Relaxed structures from a DFT study of gaseous FeOBr; name: bromooxoiron

They can include metastable forms and fragments. An ion may have rearranged or come apart. Learned potentials proposed many of the starting structures.

The neutral form of FeOBr (1 Br, 1 Fe and 1 O atoms, sextet), relaxed in ωB97X-D3(BJ):
3
pbc="F F F"
Fe 0.205 -0.015 0.087
O 1.718 -0.152 0.684
Br -1.923 0.167 -0.771

The cation of FeOBr (1 Br, 1 Fe and 1 O atoms, charge +1, quintet), relaxed in ωB97X-D3(BJ):
3
pbc="F F F"
Fe 0.359 0.605 -0.27
O 1.237 -0.296 0.65
Br -1.595 -0.309 -0.381

The anion of FeOBr (1 Br, 1 Fe and 1 O atoms, charge -1, quintet), relaxed in ωB97X-D3(BJ):
3
pbc="F F F"
Fe 0.239 0.005 0.084
O 1.806 0.049 0.63
Br -2.045 -0.054 -0.714
